Relaxed structures from a DFT study of the reaction O-Hf(NEtMe)(OH)2* + H2O → O-Hf(OH)3* + HNEtMe (co-reactant's ligand exchange; following O-H* + Hf(NEtMe)4 → O-Hf(NEtMe)3* + HNEtMe and then O-Hf(NEtMe)3* + H2O → O-Hf(NEtMe)2(OH)* + HNEtMe and then O-Hf(NEtMe)2(OH)* + H2O → O-Hf(NEtMe)(OH)2* + HNEtMe; the grafted Hf is bonded to one O and one OH of the surface) on α-cristobalite SiO2(101) with 4.9 single silanols per nm²

They can include metastable forms and reference structures, such as a clean host or a free molecule. Learned potentials proposed many of the starting structures, and made any amorphous part.

A slab (C3H25HfNO66Si32), relaxed in r2SCAN+rVV10 with the first 40 atoms held:
128
Lattice="12.8567 0 0 -2.0524 12.6918 0 0 0 27.5" pbc="T T F"
H 7.08 2.814 6
H 3.353 5.987 6
H -0.375 9.16 6
H 8.755 12.333 6
H 1.73 0.184 6.474
H 10.859 3.357 6.474
H 7.132 6.53 6.474
H 3.405 9.703 6.474
O 5.86 1.102 7.332
O 2.133 4.275 7.332
O 11.262 7.448 7.332
O 7.535 10.621 7.332
Si 6.589 2.542 7.355
Si 2.862 5.715 7.355
Si -0.866 8.888 7.355
Si 8.264 12.061 7.355
Si 2.254 0.294 7.843
O 9.266 0.518 7.774
Si 11.383 3.467 7.843
O 5.539 3.691 7.774
Si 7.656 6.64 7.843
O 1.812 6.864 7.774
Si 3.929 9.813 7.843
O 10.942 10.037 7.774
O 0 2.816 7.898
O 9.129 5.989 7.898
O 5.402 9.162 7.898
O 1.675 12.335 7.898
Si 5.232 0.017 8.345
O 2.383 1.84 8.29
Si 1.505 3.19 8.345
O 11.512 5.013 8.29
Si 10.634 6.363 8.345
O 7.785 8.186 8.29
Si 6.907 9.536 8.345
O 4.058 11.358 8.29
O 7.806 2.577 8.414
O 4.078 5.75 8.414
O 0.351 8.923 8.414
O 9.48 12.096 8.414
Si 9.109 1.721 8.848
Si 1.648 8.062 8.848
Si 10.779 11.238 8.848
O 10.408 2.677 8.864
Si 5.377 4.893 8.854
O 6.68 5.847 8.863
O 2.951 9.019 8.865
O -0.774 12.192 8.864
O 5.25 0.666 9.825
O 1.545 3.833 9.823
O 10.643 7.008 9.825
O 6.925 10.153 9.838
O 8.947 1.134 10.347
O 1.436 7.451 10.327
O 10.568 10.661 10.339
O 5.187 4.325 10.354
O 0.114 2.161 11.237
O 1.782 11.68 11.236
Si 4.592 0.415 11.275
Si 0.893 3.581 11.271
O 9.214 5.368 11.279
Si 10.005 6.78 11.288
O 5.486 8.513 11.316
Si 6.302 9.905 11.301
O -0.131 4.78 11.613
O 9.002 7.991 11.649
O 3.589 1.612 11.663
O 5.296 11.13 11.652
Si 1.955 7.652 11.845
Si 9.463 1.375 11.864
Si 5.693 4.524 11.881
Si -1.745 10.86 11.851
O 3.42 7.011 12.046
O -0.284 10.199 12.009
O 10.922 0.744 12.127
O 7.161 3.883 12.082
O 9.568 2.94 12.22
O 2.106 9.222 12.19
O -1.594 12.425 12.221
O 5.819 6.084 12.278
Si 1.251 10.589 12.32
O 5.783 0.429 12.383
Si 12.477 1.104 12.366
O 2.047 3.594 12.402
Si 8.693 4.292 12.375
O 11.189 6.78 12.387
Si 4.939 7.433 12.407
O 7.466 9.945 12.42
Si 5.083 12.319 12.711
O 8.4 0.61 12.827
Si 3.374 2.757 12.802
O 4.659 3.739 12.846
Si -0.358 5.909 12.754
O 0.918 6.904 12.836
Si 8.813 9.119 12.803
O 10.077 10.123 12.845
O -0.151 1.759 13.841
O 1.48 11.189 13.787
O 8.819 4.895 13.874
O 5.155 8.01 13.899
H 0.752 1.71 14.187
O 3.045 2.119 14.249
H 9.704 5.099 14.198
O -0.688 5.204 14.182
O 4.77 11.666 14.205
H -0.344 4.316 14.327
O 8.68 8.485 14.283
H 7.921 7.919 14.448
H 4.536 8.596 14.381
H 5.286 10.894 14.477
H 3.746 1.643 14.747
Hf 2.652 11.422 15.326
O 4.997 0.676 15.575
H 5.782 1.225 15.613
O 3.749 9.728 15.55
H 0.89 9.322 15.998
H 3.561 9.128 16.277
H 1.868 0.773 16.724
H -0.489 10.176 16.665
C 0.576 9.973 16.821
N 1.376 11.191 16.854
H -1.138 12.193 17.498
C 1.76 0.177 17.633
H 0.683 9.4 17.752
C 1.001 12.111 17.918
H 3.863 0.14 18.049
H 1.52 0.85 18.458
H 0.908 11.557 18.863

A slab (C3H27HfNO67Si32), relaxed in r2SCAN+rVV10 with the first 40 atoms held:
131
Lattice="12.8567 0 0 -2.0524 12.6918 0 0 0 27.5" pbc="T T F"
H 7.08 2.814 6
H 3.353 5.987 6
H -0.375 9.16 6
H 8.755 12.333 6
H 1.73 0.184 6.474
H 10.859 3.357 6.474
H 7.132 6.53 6.474
H 3.405 9.703 6.474
O 5.86 1.102 7.332
O 2.133 4.275 7.332
O 11.262 7.448 7.332
O 7.535 10.621 7.332
Si 6.589 2.542 7.355
Si 2.862 5.715 7.355
Si -0.866 8.888 7.355
Si 8.264 12.061 7.355
Si 2.254 0.294 7.843
O 9.266 0.518 7.774
Si 11.383 3.467 7.843
O 5.539 3.691 7.774
Si 7.656 6.64 7.843
O 1.812 6.864 7.774
Si 3.929 9.813 7.843
O 10.942 10.037 7.774
O 0 2.816 7.898
O 9.129 5.989 7.898
O 5.402 9.162 7.898
O 1.675 12.335 7.898
Si 5.232 0.017 8.345
O 2.383 1.84 8.29
Si 1.505 3.19 8.345
O 11.512 5.013 8.29
Si 10.634 6.363 8.345
O 7.785 8.186 8.29
Si 6.907 9.536 8.345
O 4.058 11.358 8.29
O 7.806 2.577 8.414
O 4.078 5.75 8.414
O 0.351 8.923 8.414
O 9.48 12.096 8.414
Si 1.649 8.063 8.849
Si 9.109 1.72 8.851
O 10.407 2.679 8.864
Si 5.377 4.891 8.854
O 6.678 5.85 8.863
O 2.952 9.019 8.864
Si 10.781 11.237 8.853
O -0.775 12.195 8.863
O 5.223 0.669 9.821
O 1.521 3.852 9.81
O 10.662 7.012 9.82
O 6.903 10.177 9.831
O 1.451 7.453 10.331
O 10.59 10.659 10.349
O 8.955 1.142 10.355
O 5.202 4.309 10.352
O 9.184 5.372 11.23
Si 4.575 0.456 11.285
O 0.111 2.178 11.252
Si 0.864 3.613 11.257
Si 9.985 6.779 11.258
O 5.467 8.537 11.289
Si 6.264 9.945 11.291
O 1.76 11.723 11.294
O 3.569 1.664 11.647
O -0.179 4.805 11.585
O 8.975 7.992 11.589
O 5.256 11.151 11.673
Si 9.448 1.386 11.88
Si 5.679 4.526 11.886
Si 1.934 7.683 11.858
Si -1.757 10.863 11.876
O 7.152 3.918 12.146
O 3.401 7.051 12.103
O -0.292 10.235 12.095
O 10.911 0.779 12.17
O 9.551 2.957 12.229
O 5.806 6.099 12.235
O 2.08 9.248 12.189
O -1.635 12.429 12.243
O 5.795 0.515 12.356
Si 12.472 1.128 12.392
O 2.032 3.681 12.365
Si 8.696 4.318 12.366
O 11.136 6.788 12.395
Si 4.936 7.449 12.37
O 7.439 9.97 12.402
Si 1.254 10.629 12.392
Si -0.394 5.925 12.736
Si 8.764 9.106 12.748
Si 5.046 12.346 12.74
O 8.385 0.622 12.836
Si 3.326 2.802 12.789
O 0.88 6.918 12.823
O 10.039 10.094 12.833
O 4.634 3.765 12.854
O 8.932 4.986 13.836
O -0.119 1.785 13.858
O 5.098 8.073 13.872
O 1.535 11.195 13.853
H 0.809 1.801 14.147
O 2.923 2.173 14.213
H 9.847 4.96 14.153
O -0.745 5.205 14.156
H 5.999 8.096 14.22
O 8.421 8.379 14.165
O 4.72 11.75 14.236
H 8.804 7.51 14.321
H -0.307 4.37 14.353
H 4.939 10.834 14.468
H 3.609 1.649 14.729
H 5.554 1.248 15.099
H -1.013 10.534 15.066
H 3.75 9.036 15.222
O 4.765 0.811 15.426
Hf 2.521 11.477 15.544
H 10.651 11.732 15.592
H 2.071 0.047 15.675
O 3.658 9.839 15.744
C -1.362 11.12 15.919
C -0.234 12 16.447
H 11.132 10.428 16.681
N 0.976 11.267 16.802
H 4.63 11.068 17.22
O 4.015 11.807 17.318
H -0.58 12.582 17.315
H 4.516 12.626 17.373
H 0.11 9.652 17.877
C 0.853 10.451 17.99
H 1.809 9.976 18.218
H 0.561 11.058 18.859

A slab (C3H27HfNO67Si32), relaxed in r2SCAN+rVV10 with the first 40 atoms held:
131
Lattice="12.8567 0 0 -2.0524 12.6918 0 0 0 27.5" pbc="T T F"
H 7.08 2.814 6
H 3.353 5.987 6
H -0.375 9.16 6
H 8.755 12.333 6
H 1.73 0.184 6.474
H 10.859 3.357 6.474
H 7.132 6.53 6.474
H 3.405 9.703 6.474
O 5.86 1.102 7.332
O 2.133 4.275 7.332
O 11.262 7.448 7.332
O 7.535 10.621 7.332
Si 6.589 2.542 7.355
Si 2.862 5.715 7.355
Si -0.866 8.888 7.355
Si 8.264 12.061 7.355
Si 2.254 0.294 7.843
O 9.266 0.518 7.774
Si 11.383 3.467 7.843
O 5.539 3.691 7.774
Si 7.656 6.64 7.843
O 1.812 6.864 7.774
Si 3.929 9.813 7.843
O 10.942 10.037 7.774
O 0 2.816 7.898
O 9.129 5.989 7.898
O 5.402 9.162 7.898
O 1.675 12.335 7.898
Si 5.232 0.017 8.345
O 2.383 1.84 8.29
Si 1.505 3.19 8.345
O 11.512 5.013 8.29
Si 10.634 6.363 8.345
O 7.785 8.186 8.29
Si 6.907 9.536 8.345
O 4.058 11.358 8.29
O 7.806 2.577 8.414
O 4.078 5.75 8.414
O 0.351 8.923 8.414
O 9.48 12.096 8.414
Si 1.648 8.062 8.848
Si 10.78 11.239 8.849
Si 9.108 1.719 8.852
O 10.407 2.677 8.865
Si 5.377 4.894 8.858
O 6.682 5.845 8.863
O 2.952 9.018 8.865
O -0.775 12.194 8.863
O 5.247 0.67 9.825
O 1.533 3.84 9.817
O 10.633 6.998 9.831
O 6.95 10.162 9.83
O 1.429 7.454 10.326
O 10.58 10.662 10.341
O 8.943 1.131 10.352
O 5.181 4.349 10.368
O 0.09 2.172 11.234
O 5.52 8.466 11.244
O 1.768 11.683 11.218
Si 4.587 0.413 11.274
Si 0.87 3.592 11.26
O 9.216 5.35 11.298
Si 9.996 6.77 11.294
Si 6.303 9.878 11.273
O -0.152 4.793 11.599
O 5.266 11.083 11.602
O 3.59 1.613 11.67
O 8.987 7.978 11.655
Si 1.941 7.667 11.845
Si 9.437 1.35 11.881
Si 5.667 4.537 11.905
Si -1.751 10.871 11.858
O 3.409 7.031 12.045
O 7.135 3.9 12.11
O -0.29 10.221 12.051
O 10.907 0.749 12.154
O 2.089 9.234 12.186
O -1.61 12.438 12.224
O 9.515 2.911 12.259
O 5.785 6.09 12.336
Si 1.253 10.612 12.333
O 5.791 0.408 12.375
Si 12.464 1.118 12.372
O 2.03 3.611 12.381
Si 8.673 4.286 12.397
O 11.178 6.786 12.396
Si 4.928 7.462 12.385
O 7.446 9.933 12.412
Si 5.064 12.249 12.687
O 8.385 0.539 12.826
Si 3.341 2.76 12.8
Si -0.367 5.914 12.752
O 0.909 6.907 12.835
Si 8.801 9.12 12.798
O 10.056 10.133 12.835
O 4.634 3.735 12.858
O -0.142 1.778 13.842
O 5.135 8.189 13.814
O 1.523 11.238 13.777
O 8.815 4.896 13.893
H 0.778 1.775 14.149
O 2.966 2.127 14.235
H 9.705 5.104 14.202
O -0.69 5.193 14.175
H 5.152 10.628 14.228
O 4.763 11.514 14.153
H -0.357 4.298 14.303
O 8.674 8.499 14.286
H 7.936 7.903 14.441
H 4.42 8.579 14.377
H 3.655 1.601 14.72
H 5.637 1.193 14.871
H -0.828 10.197 15.148
O 4.949 0.726 15.351
O 3.519 9.534 15.447
Hf 2.639 11.39 15.386
H 0.028 12.501 15.603
H 10.759 11.276 15.733
H 3.053 8.865 15.957
C -1.169 10.772 16.011
C -0.111 11.788 16.424
H -1.398 10.074 16.817
N 1.187 11.195 16.755
H 5.044 11.26 17.006
O 4.207 11.725 17.1
H 4.394 12.672 17.098
H -0.462 12.379 17.283
H 0.542 9.64 18.049
C 1.209 10.511 18.029
H 2.219 10.162 18.255
H 0.902 11.18 18.845

A slab (C3H27HfNO67Si32), relaxed in r2SCAN+rVV10 with the first 40 atoms held:
131
Lattice="12.8567 0 0 -2.0524 12.6918 0 0 0 27.5" pbc="T T F"
H 7.08 2.814 6
H 3.353 5.987 6
H -0.375 9.16 6
H 8.755 12.333 6
H 1.73 0.184 6.474
H 10.859 3.357 6.474
H 7.132 6.53 6.474
H 3.405 9.703 6.474
O 5.86 1.102 7.332
O 2.133 4.275 7.332
O 11.262 7.448 7.332
O 7.535 10.621 7.332
Si 6.589 2.542 7.355
Si 2.862 5.715 7.355
Si -0.866 8.888 7.355
Si 8.264 12.061 7.355
Si 2.254 0.294 7.843
O 9.266 0.518 7.774
Si 11.383 3.467 7.843
O 5.539 3.691 7.774
Si 7.656 6.64 7.843
O 1.812 6.864 7.774
Si 3.929 9.813 7.843
O 10.942 10.037 7.774
O 0 2.816 7.898
O 9.129 5.989 7.898
O 5.402 9.162 7.898
O 1.675 12.335 7.898
Si 5.232 0.017 8.345
O 2.383 1.84 8.29
Si 1.505 3.19 8.345
O 11.512 5.013 8.29
Si 10.634 6.363 8.345
O 7.785 8.186 8.29
Si 6.907 9.536 8.345
O 4.058 11.358 8.29
O 7.806 2.577 8.414
O 4.078 5.75 8.414
O 0.351 8.923 8.414
O 9.48 12.096 8.414
Si 1.649 8.063 8.848
Si 10.779 11.238 8.849
Si 9.108 1.72 8.851
O 10.407 2.677 8.864
Si 5.377 4.893 8.855
O 6.681 5.846 8.863
O 2.952 9.019 8.865
O -0.775 12.193 8.863
O 5.25 0.672 9.823
O 1.535 3.836 9.82
O 10.636 7.002 9.829
O 6.935 10.161 9.832
O 1.444 7.454 10.329
O 10.575 10.661 10.341
O 8.948 1.133 10.352
O 5.18 4.328 10.355
O 0.083 2.18 11.243
O 1.752 11.695 11.206
Si 4.576 0.422 11.266
Si 0.873 3.595 11.265
O 9.206 5.367 11.296
Si 9.995 6.782 11.292
O 5.493 8.502 11.278
Si 6.293 9.904 11.284
O 3.582 1.628 11.649
O -0.143 4.804 11.6
O 8.991 7.995 11.649
O 5.275 11.122 11.62
Si 1.949 7.676 11.849
Si 9.44 1.367 11.879
Si 5.673 4.529 11.886
Si -1.756 10.873 11.857
O -0.295 10.222 12.049
O 7.14 3.888 12.095
O 3.413 7.043 12.077
O 10.903 0.754 12.164
O 9.533 2.931 12.242
O 2.089 9.247 12.182
O -1.614 12.441 12.218
O 5.803 6.089 12.28
Si 1.247 10.622 12.322
O 5.764 0.417 12.379
Si 12.461 1.12 12.377
O 2.028 3.611 12.392
Si 8.671 4.293 12.389
O 11.177 6.791 12.395
Si 4.944 7.452 12.399
O 7.447 9.952 12.414
Si 5.054 12.292 12.698
O 8.374 0.582 12.827
Si 3.349 2.764 12.794
O 4.634 3.749 12.848
Si -0.364 5.925 12.75
O 0.907 6.925 12.836
Si 8.796 9.129 12.797
O 10.056 10.136 12.842
O -0.137 1.771 13.85
O 1.518 11.254 13.765
O 8.799 4.897 13.889
O 5.195 8.081 13.865
H 0.786 1.767 14.148
O 2.997 2.118 14.229
H 9.683 5.126 14.199
O -0.678 5.206 14.177
O 4.749 11.58 14.175
H -0.356 4.306 14.295
O 8.653 8.497 14.28
H 7.879 7.946 14.432
H 4.519 8.582 14.383
H 5.312 10.82 14.376
H 3.693 1.597 14.709
H -0.862 10.451 15.062
O 3.53 9.495 15.418
Hf 2.66 11.369 15.358
O 4.876 0.687 15.466
H 5.664 1.231 15.465
H 2.901 8.798 15.634
H 10.854 11.593 15.777
H 0.232 12.579 15.822
C -1.147 10.949 15.99
C 0.017 11.769 16.531
H -1.474 10.186 16.698
N 1.245 11 16.746
O 4.289 11.475 17.066
H 4.464 10.553 17.297
H -0.269 12.269 17.47
H 0.408 9.301 17.709
C 1.168 10.079 17.854
H 4.006 11.93 17.865
H 2.125 9.568 17.993
H 0.926 10.596 18.795

A slab (C3H27HfNO67Si32), relaxed in r2SCAN+rVV10 with the first 40 atoms held:
131
Lattice="12.8567 0 0 -2.0524 12.6918 0 0 0 27.5" pbc="T T F"
H 7.08 2.814 6
H 3.353 5.987 6
H -0.375 9.16 6
H 8.755 12.333 6
H 1.73 0.184 6.474
H 10.859 3.357 6.474
H 7.132 6.53 6.474
H 3.405 9.703 6.474
O 5.86 1.102 7.332
O 2.133 4.275 7.332
O 11.262 7.448 7.332
O 7.535 10.621 7.332
Si 6.589 2.542 7.355
Si 2.862 5.715 7.355
Si -0.866 8.888 7.355
Si 8.264 12.061 7.355
Si 2.254 0.294 7.843
O 9.266 0.518 7.774
Si 11.383 3.467 7.843
O 5.539 3.691 7.774
Si 7.656 6.64 7.843
O 1.812 6.864 7.774
Si 3.929 9.813 7.843
O 10.942 10.037 7.774
O 0 2.816 7.898
O 9.129 5.989 7.898
O 5.402 9.162 7.898
O 1.675 12.335 7.898
Si 5.232 0.017 8.345
O 2.383 1.84 8.29
Si 1.505 3.19 8.345
O 11.512 5.013 8.29
Si 10.634 6.363 8.345
O 7.785 8.186 8.29
Si 6.907 9.536 8.345
O 4.058 11.358 8.29
O 7.806 2.577 8.414
O 4.078 5.75 8.414
O 0.351 8.923 8.414
O 9.48 12.096 8.414
Si 1.645 8.062 8.846
Si 10.779 11.238 8.848
Si 9.106 1.719 8.855
O 10.407 2.674 8.865
Si 5.377 4.897 8.86
O 6.684 5.845 8.862
O 2.952 9.015 8.866
O -0.775 12.194 8.863
O 5.245 0.662 9.827
O 1.54 3.823 9.826
O 10.645 7 9.827
O 6.968 10.159 9.829
O 1.403 7.452 10.321
O 10.572 10.66 10.338
O 8.929 1.144 10.36
O 5.186 4.383 10.382
O 0.074 2.164 11.237
O 5.521 8.457 11.212
O 1.741 11.685 11.221
Si 4.582 0.403 11.274
Si 0.873 3.573 11.267
O 9.235 5.323 11.268
Si 10.001 6.752 11.282
Si 6.309 9.867 11.266
O -0.142 4.784 11.598
O 8.979 7.947 11.642
O 5.275 11.077 11.579
O 3.601 1.619 11.663
Si 1.919 7.666 11.836
Si 9.408 1.343 11.896
Si 5.653 4.577 11.925
Si 11.085 10.865 11.859
O 3.389 7.03 12.012
O 7.126 3.956 12.142
O -0.312 10.215 12.054
O 10.883 0.75 12.156
O 2.067 9.232 12.18
O -1.635 12.431 12.23
O 9.477 2.901 12.301
Si 1.23 10.61 12.334
O 5.777 0.375 12.376
Si 12.441 1.112 12.375
O 2.019 3.578 12.405
Si 8.675 4.301 12.4
O 5.753 6.126 12.389
O 11.176 6.771 12.392
Si 4.893 7.499 12.37
O 7.439 9.894 12.421
Si -0.369 5.901 12.749
Si 5.048 12.216 12.69
O 8.363 0.518 12.836
Si 3.354 2.751 12.806
O 0.902 6.901 12.84
Si 8.798 9.081 12.793
O 10.031 10.121 12.828
O 4.62 3.758 12.86
O -0.17 1.776 13.845
O 5.019 8.332 13.752
O 1.497 11.223 13.785
O 8.862 4.97 13.871
H 5.07 10.493 14.09
O 4.751 11.414 14.121
H 0.736 1.72 14.181
O 3.023 2.103 14.246
H 9.771 5.07 14.184
O -0.703 5.173 14.167
H -0.352 4.285 14.3
H 8.275 7.566 14.342
O 8.702 8.425 14.268
H 4.267 8.573 14.358
H 3.722 1.579 14.704
O 5.015 0.669 15.435
H 5.762 1.267 15.406
O 3.306 9.42 15.422
Hf 2.614 11.391 15.39
H 0.165 9.736 15.744
H 2.698 8.769 15.784
H -0.917 10.916 16.458
C 0.028 10.383 16.614
N 1.156 11.287 16.764
H 5.131 11.787 16.814
H 2.308 1.203 16.896
H 4.529 10.357 16.887
O 4.323 11.299 17.003
H -0.089 9.741 17.498
H 1.062 0.171 17.612
C 2.063 0.579 17.757
C 1.052 12.167 17.92
H 2.03 12.624 18.095
H 2.037 1.214 18.645
H 0.824 11.567 18.814

A slab (H18HfO67Si32), relaxed in r2SCAN+rVV10 with the first 40 atoms held:
118
Lattice="12.8567 0 0 -2.0524 12.6918 0 0 0 27.5" pbc="T T F"
H 7.08 2.814 6
H 3.353 5.987 6
H -0.375 9.16 6
H 8.755 12.333 6
H 1.73 0.184 6.474
H 10.859 3.357 6.474
H 7.132 6.53 6.474
H 3.405 9.703 6.474
O 5.86 1.102 7.332
O 2.133 4.275 7.332
O 11.262 7.448 7.332
O 7.535 10.621 7.332
Si 6.589 2.542 7.355
Si 2.862 5.715 7.355
Si -0.866 8.888 7.355
Si 8.264 12.061 7.355
Si 2.254 0.294 7.843
O 9.266 0.518 7.774
Si 11.383 3.467 7.843
O 5.539 3.691 7.774
Si 7.656 6.64 7.843
O 1.812 6.864 7.774
Si 3.929 9.813 7.843
O 10.942 10.037 7.774
O 0 2.816 7.898
O 9.129 5.989 7.898
O 5.402 9.162 7.898
O 1.675 12.335 7.898
Si 5.232 0.017 8.345
O 2.383 1.84 8.29
Si 1.505 3.19 8.345
O 11.512 5.013 8.29
Si 10.634 6.363 8.345
O 7.785 8.186 8.29
Si 6.907 9.536 8.345
O 4.058 11.358 8.29
O 7.806 2.577 8.414
O 4.078 5.75 8.414
O 0.351 8.923 8.414
O 9.48 12.096 8.414
Si 9.108 1.72 8.852
O 10.407 2.677 8.865
Si 5.378 4.892 8.852
O 6.679 5.849 8.862
Si 1.649 8.062 8.85
O 2.951 9.021 8.863
Si 10.782 11.237 8.854
O -0.776 12.196 8.863
O 5.215 0.672 9.82
O 1.524 3.842 9.817
O 10.66 7.012 9.82
O 6.91 10.184 9.827
O 5.204 4.311 10.349
O 1.457 7.448 10.33
O 8.937 1.149 10.358
O 10.601 10.659 10.352
O 0.084 2.183 11.249
O 9.193 5.367 11.236
Si 4.553 0.467 11.276
Si 0.854 3.609 11.259
Si 9.986 6.78 11.26
O 5.457 8.546 11.264
Si 6.259 9.949 11.281
O 1.731 11.739 11.298
O 3.56 1.683 11.641
O -0.178 4.811 11.581
O 8.973 7.993 11.587
O 5.252 11.162 11.649
Si 9.426 1.381 11.887
Si 5.68 4.548 11.88
Si 1.941 7.684 11.858
Si 11.091 10.869 11.885
O 7.146 3.928 12.148
O 3.409 7.064 12.108
O -0.301 10.251 12.137
O 10.889 0.771 12.163
O 9.531 2.949 12.249
O 5.814 6.119 12.219
O 2.07 9.256 12.171
O -1.652 12.439 12.247
O 5.768 0.515 12.353
Si 12.446 1.132 12.387
O 2.008 3.661 12.386
Si 8.691 4.321 12.373
O 11.14 6.797 12.394
Si 4.945 7.471 12.373
O 7.43 9.972 12.397
Si 1.253 10.632 12.396
Si -0.391 5.932 12.734
Si 8.754 9.106 12.745
Si 5.019 12.344 12.719
O 8.364 0.608 12.844
Si 3.332 2.819 12.788
O 4.624 3.797 12.844
O 0.885 6.922 12.822
O 10.026 10.1 12.836
O 8.926 4.996 13.84
O -0.161 1.796 13.854
O 5.129 8.108 13.856
O 1.575 11.192 13.858
H 0.753 1.773 14.176
O 2.983 2.185 14.228
H 9.837 4.963 14.165
O -0.74 5.21 14.153
H 6.027 8.123 14.209
O 8.416 8.378 14.161
O 4.612 11.722 14.193
H -0.308 4.371 14.344
H 8.774 7.495 14.303
H 5.061 10.954 14.576
H 3.714 1.79 14.766
H 5.795 1.409 15.347
O 4.965 0.959 15.512
Hf 2.561 11.689 15.482
O 3.844 10.394 16.217
O 1.176 11.605 16.784
H 3.705 9.745 16.906
H 0.315 11.633 17.19

A slab (H18HfO67Si32), relaxed in r2SCAN+rVV10 with the first 40 atoms held:
118
Lattice="12.8567 0 0 -2.0524 12.6918 0 0 0 27.5" pbc="T T F"
H 7.08 2.814 6
H 3.353 5.987 6
H -0.375 9.16 6
H 8.755 12.333 6
H 1.73 0.184 6.474
H 10.859 3.357 6.474
H 7.132 6.53 6.474
H 3.405 9.703 6.474
O 5.86 1.102 7.332
O 2.133 4.275 7.332
O 11.262 7.448 7.332
O 7.535 10.621 7.332
Si 6.589 2.542 7.355
Si 2.862 5.715 7.355
Si -0.866 8.888 7.355
Si 8.264 12.061 7.355
Si 2.254 0.294 7.843
O 9.266 0.518 7.774
Si 11.383 3.467 7.843
O 5.539 3.691 7.774
Si 7.656 6.64 7.843
O 1.812 6.864 7.774
Si 3.929 9.813 7.843
O 10.942 10.037 7.774
O 0 2.816 7.898
O 9.129 5.989 7.898
O 5.402 9.162 7.898
O 1.675 12.335 7.898
Si 5.232 0.017 8.345
O 2.383 1.84 8.29
Si 1.505 3.19 8.345
O 11.512 5.013 8.29
Si 10.634 6.363 8.345
O 7.785 8.186 8.29
Si 6.907 9.536 8.345
O 4.058 11.358 8.29
O 7.806 2.577 8.414
O 4.078 5.75 8.414
O 0.351 8.923 8.414
O 9.48 12.096 8.414
Si 9.108 1.72 8.851
O 10.407 2.677 8.863
Si 5.378 4.892 8.852
O 6.678 5.851 8.863
Si 1.651 8.063 8.851
O 2.952 9.021 8.864
Si 10.779 11.237 8.852
O -0.775 12.191 8.864
O 5.223 0.668 9.82
O 1.531 3.832 9.824
O 10.661 7.016 9.818
O 6.906 10.176 9.83
O 1.471 7.454 10.336
O 10.566 10.658 10.345
O 8.941 1.144 10.353
O 5.203 4.314 10.35
O 9.188 5.37 11.227
Si 4.56 0.456 11.275
O 0.099 2.17 11.256
Si 0.871 3.594 11.273
Si 9.985 6.779 11.257
O 5.453 8.554 11.299
Si 6.261 9.956 11.287
O 1.739 11.726 11.283
O 3.563 1.669 11.634
O -0.157 4.8 11.596
O 8.973 7.991 11.589
O 5.261 11.176 11.647
Si 9.439 1.387 11.877
Si 5.683 4.538 11.881
Si 1.94 7.69 11.868
Si 11.08 10.855 11.87
O 7.154 3.925 12.141
O 3.407 7.073 12.145
O -0.311 10.218 12.058
O 10.897 0.763 12.152
O 9.551 2.956 12.228
O 5.809 6.112 12.229
O 2.073 9.261 12.189
O -1.645 12.419 12.242
O 5.768 0.509 12.358
Si 12.454 1.115 12.387
O 2.022 3.634 12.406
Si 8.699 4.319 12.366
O 11.141 6.785 12.388
Si 4.947 7.464 12.393
O 7.434 9.979 12.399
Si 1.223 10.627 12.368
Si -0.389 5.927 12.739
Si 8.752 9.104 12.747
Si 5.033 12.359 12.72
O 8.371 0.631 12.836
Si 3.349 2.789 12.799
O 4.633 3.78 12.843
O 0.88 6.925 12.824
O 10.031 10.086 12.839
O 8.934 4.989 13.833
O 1.469 11.204 13.838
O -0.159 1.769 13.857
O 5.158 8.086 13.892
H 0.749 1.731 14.191
O 3.024 2.135 14.234
H 9.843 4.952 14.163
O -0.747 5.217 14.161
H 6.075 8.091 14.204
O 8.384 8.376 14.158
O 4.667 11.728 14.197
H 8.792 7.524 14.342
H -0.291 4.399 14.382
H 5.116 10.934 14.516
H 3.722 1.656 14.745
H 4.013 9.115 15.384
Hf 2.55 11.437 15.449
H 5.734 1.215 15.525
O 4.915 0.718 15.565
O 3.7 9.91 15.828
O 1.273 11.264 16.872
H 0.648 11.785 17.371
